Relaxed crystal structures

GdRu2GeC (Cmcm), relaxed in r2SCAN:
{"group": "Cmcm", "cell": {"a": 3.898, "b": 11.083, "c": 7.275}, "sites": [["Gd", "4c", 0, 0.4527, 0.25], ["Ru", "8f", 0, 0.1622, 0.0571], ["Ge", "4c", 0, 0.7319, 0.25], ["C", "4a", 0, 0, 0]]}

YRu2SiC (Cmcm), relaxed in r2SCAN:
{"group": "Cmcm", "cell": {"a": 3.799, "b": 11.055, "c": 7.116}, "sites": [["Y", "4c", 0, 0.4521, 0.25], ["Ru", "8f", 0, 0.1639, 0.0569], ["Si", "4c", 0, 0.7305, 0.25], ["C", "4a", 0, 0, 0]]}

YOs2SiC (Cmcm), relaxed in r2SCAN:
{"group": "Cmcm", "cell": {"a": 3.86, "b": 11.07, "c": 7.093}, "sites": [["Y", "4c", 0, 0.4519, 0.25], ["Os", "8f", 0, 0.1651, 0.0584], ["Si", "4c", 0, 0.7306, 0.25], ["C", "4a", 0, 0, 0]]}

LuRe2SiC (Cmcm), relaxed in r2SCAN:
{"group": "Cmcm", "cell": {"a": 3.885, "b": 10.823, "c": 7.217}, "sites": [["Lu", "4c", 0, 0.458, 0.25], ["Re", "8f", 0, 0.1732, 0.0609], ["Si", "4c", 0, 0.7356, 0.25], ["C", "4a", 0, 0, 0]]}

LuOs2BC (Cmcm), relaxed in r2SCAN:
{"group": "Cmcm", "cell": {"a": 3.536, "b": 10.781, "c": 6.895}, "sites": [["Lu", "4c", 0, 0.4521, 0.25], ["Os", "8f", 0, 0.171, 0.064], ["B", "4c", 0, 0.7269, 0.25], ["C", "4a", 0, 0, 0]]}

LuOs2BeC (Cmcm), relaxed in r2SCAN:
{"group": "Cmcm", "cell": {"a": 3.741, "b": 10.565, "c": 6.962}, "sites": [["Lu", "4c", 0, 0.4554, 0.25], ["Os", "8f", 0, 0.1747, 0.0586], ["Be", "4c", 0, 0.7301, 0.25], ["C", "4a", 0, 0, 0]]}

ScOs2SiC (Cmcm), relaxed in r2SCAN:
{"group": "Cmcm", "cell": {"a": 3.732, "b": 11.099, "c": 6.977}, "sites": [["Sc", "4c", 0, 0.4555, 0.25], ["Os", "8f", 0, 0.1634, 0.0561], ["Si", "4c", 0, 0.733, 0.25], ["C", "4a", 0, 0, 0]]}

LuOs2AlC (Cmcm), relaxed in r2SCAN:
{"group": "Cmcm", "cell": {"a": 3.902, "b": 11.029, "c": 7.175}, "sites": [["Lu", "4c", 0, 0.4513, 0.25], ["Os", "8f", 0, 0.1646, 0.0595], ["Al", "4c", 0, 0.7306, 0.25], ["C", "4a", 0, 0, 0]]}
